Relaxed crystal structures

CsLi(BF4)2 (R-3), relaxed in HSE06:
{"group": "R-3", "cell": {"a": 5.055, "c": 24.275}, "sites": [["Cs", "3a", 0, 0, 0], ["Li", "3b", 0, 0, 0.5], ["B", "6c", 0, 0, 0.2336], ["F", "6c", 0, 0, 0.292], ["F", "18f", 0.0436, 0.4462, 0.8826]]}

Li3AlF6 (R3), relaxed in HSE06:
{"group": "R3", "cell": {"a": 4.916, "c": 13.422}, "sites": [["Al", "3a", 0, 0, 0], ["Li", "3a", 0, 0, 0.5141], ["Li", "3a", 0, 0, 0.3044], ["Li", "3a", 0, 0, 0.7937], ["F", "9b", 0.0256, 0.3204, 0.0719], ["F", "9b", 0.2973, 0.2874, 0.9163]]}

Li4MgF6 (C2), relaxed in HSE06:
{"group": "C2", "cell": {"a": 5.027, "b": 8.625, "c": 5, "beta": 110.1}, "sites": [["Mg", "2a", 0, 0, 0], ["Li", "2a", 0, 0.6607, 0], ["Li", "2b", 0, 0.4932, 0.5], ["Li", "2b", 0, 0.1752, 0.5], ["Li", "2b", 0, 0.8235, 0.5], ["F", "4c", 0.2632, 0.1511, 0.2559], ["F", "4c", 0.271, 0.5129, 0.2495], ["F", "4c", 0.7272, 0.3364, 0.2638]]}

NaLi5F6 (P-3m1), relaxed in HSE06:
{"group": "P-3m1", "cell": {"a": 2.907, "c": 14.36}, "sites": [["Na", "1a", 0, 0, 0], ["Li", "1b", 0, 0, 0.5], ["Li", "2d", "1/3", "2/3", 0.3402], ["Li", "2d", "1/3", "2/3", 0.8195], ["F", "2d", "1/3", "2/3", 0.1007], ["F", "2c", 0, 0, 0.2603], ["F", "2d", "1/3", "2/3", 0.5799]]}

Li5CuF6 (C2/m), relaxed in HSE06:
{"group": "C2/m", "cell": {"a": 5.099, "b": 8.758, "c": 5.078, "beta": 110.52}, "sites": [["Cu", "2a", 0, 0, 0], ["Li", "4g", 0, 0.3325, 0], ["Li", "2d", 0, 0.5, 0.5], ["Li", "4h", 0, 0.1671, 0.5], ["F", "4i", 0.7329, 0, 0.2716], ["F", "8j", 0.2634, 0.1781, 0.2542]]}

NaLi5F6 (C2/m), relaxed in HSE06:
{"group": "C2/m", "cell": {"a": 5.069, "b": 8.808, "c": 5.049, "beta": 109.36}, "sites": [["Na", "2a", 0, 0, 0], ["Li", "4g", 0, 0.332, 0], ["Li", "2d", 0, 0.5, 0.5], ["Li", "4h", 0, 0.1718, 0.5], ["F", "4i", 0.7359, 0, 0.2673], ["F", "8j", 0.2637, 0.1773, 0.2544]]}

NaLi5F6 (P-3m1), relaxed in r2SCAN:
{"group": "P-3m1", "cell": {"a": 2.89, "c": 14.28}, "sites": [["Na", "1a", 0, 0, 0], ["Li", "1b", 0, 0, 0.5], ["Li", "2d", "1/3", "2/3", 0.3403], ["Li", "2d", "1/3", "2/3", 0.8195], ["F", "2d", "1/3", "2/3", 0.1007], ["F", "2c", 0, 0, 0.2604], ["F", "2d", "1/3", "2/3", 0.5799]]}
